Relaxed surfaces of KSbO3 (R-3)

Miller indices refer to the conventional cell with roughly a = 5.4 Å, c = 18.3 Å. A slab's termination, or an adsorbate's site, needn't be the most stable one. Unless it was free, the lattice is the bulk crystal's, which may come from another functional.

A (0001) slab (6 K, 18 O and 6 Sb atoms), relaxed in r2SCAN:
30
Lattice="5.3973 0 0 -2.6986 4.6742 0 0 0 32.9551" pbc="T T F"
K 0 0 7.938
O 3.244 0.01 9.231
O 1.085 1.86 9.231
O 3.767 2.804 9.231
Sb 0 3.116 10.341
Sb 2.699 1.558 10.392
O -1.058 1.86 11.505
O 1.617 2.828 11.505
O -0.559 4.66 11.505
K 0 0 12.967
K 0 3.116 13.884
O 3.791 0.289 15.34
O 1.053 1.247 15.34
O 3.252 3.139 15.34
Sb 2.699 1.558 16.429
Sb 0 0 16.526
O 1.646 0.311 17.615
O 4.305 1.269 17.615
O 2.145 3.093 17.615
K 0 3.116 19.071
K 2.699 1.558 19.988
O 0.559 1.572 21.45
O -1.617 3.404 21.45
O 1.058 4.372 21.45
Sb 0 0 22.564
Sb 0 3.116 22.614
O -0.545 1.549 23.724
O 1.63 3.428 23.724
O -1.085 4.372 23.724
K 2.699 1.558 25.017

A (0001) slab (8 K, 24 O and 8 Sb atoms), relaxed in r2SCAN with the first 12 atoms held:
40
Lattice="5.3973 0 0 -2.6986 4.6742 0 0 0 39.0594" pbc="T T F"
Sb 2.699 1.558 16.429
Sb 0 0 16.526
O 1.646 0.312 17.616
O 4.305 1.269 17.616
O 2.146 3.093 17.616
K 0 3.116 19.071
K 2.699 1.558 19.989
O 0.553 1.581 21.444
O -1.606 3.405 21.444
O 1.053 4.363 21.444
Sb 0 0 22.533
Sb 0 3.116 22.631
K 0 0 7.938
O 3.244 0.01 9.231
O 1.085 1.86 9.231
O 3.767 2.804 9.231
Sb 0 3.116 10.341
Sb 2.699 1.558 10.392
O -1.058 1.86 11.505
O 1.617 2.828 11.505
O -0.559 4.66 11.505
K 0 0 12.967
K 0 3.116 13.884
O 3.791 0.289 15.34
O 1.053 1.247 15.34
O 3.252 3.139 15.34
O -0.553 1.535 23.72
O 1.646 3.427 23.72
O -1.092 4.386 23.72
K 2.699 1.558 25.175
K 0 0 26.093
O 3.258 0.014 27.554
O 1.082 1.846 27.554
O 3.756 2.814 27.554
Sb 2.699 1.558 28.719
Sb 0 3.116 28.668
O -1.068 1.87 29.828
O 1.614 2.814 29.828
O -0.545 4.665 29.828
K 0 0 31.122
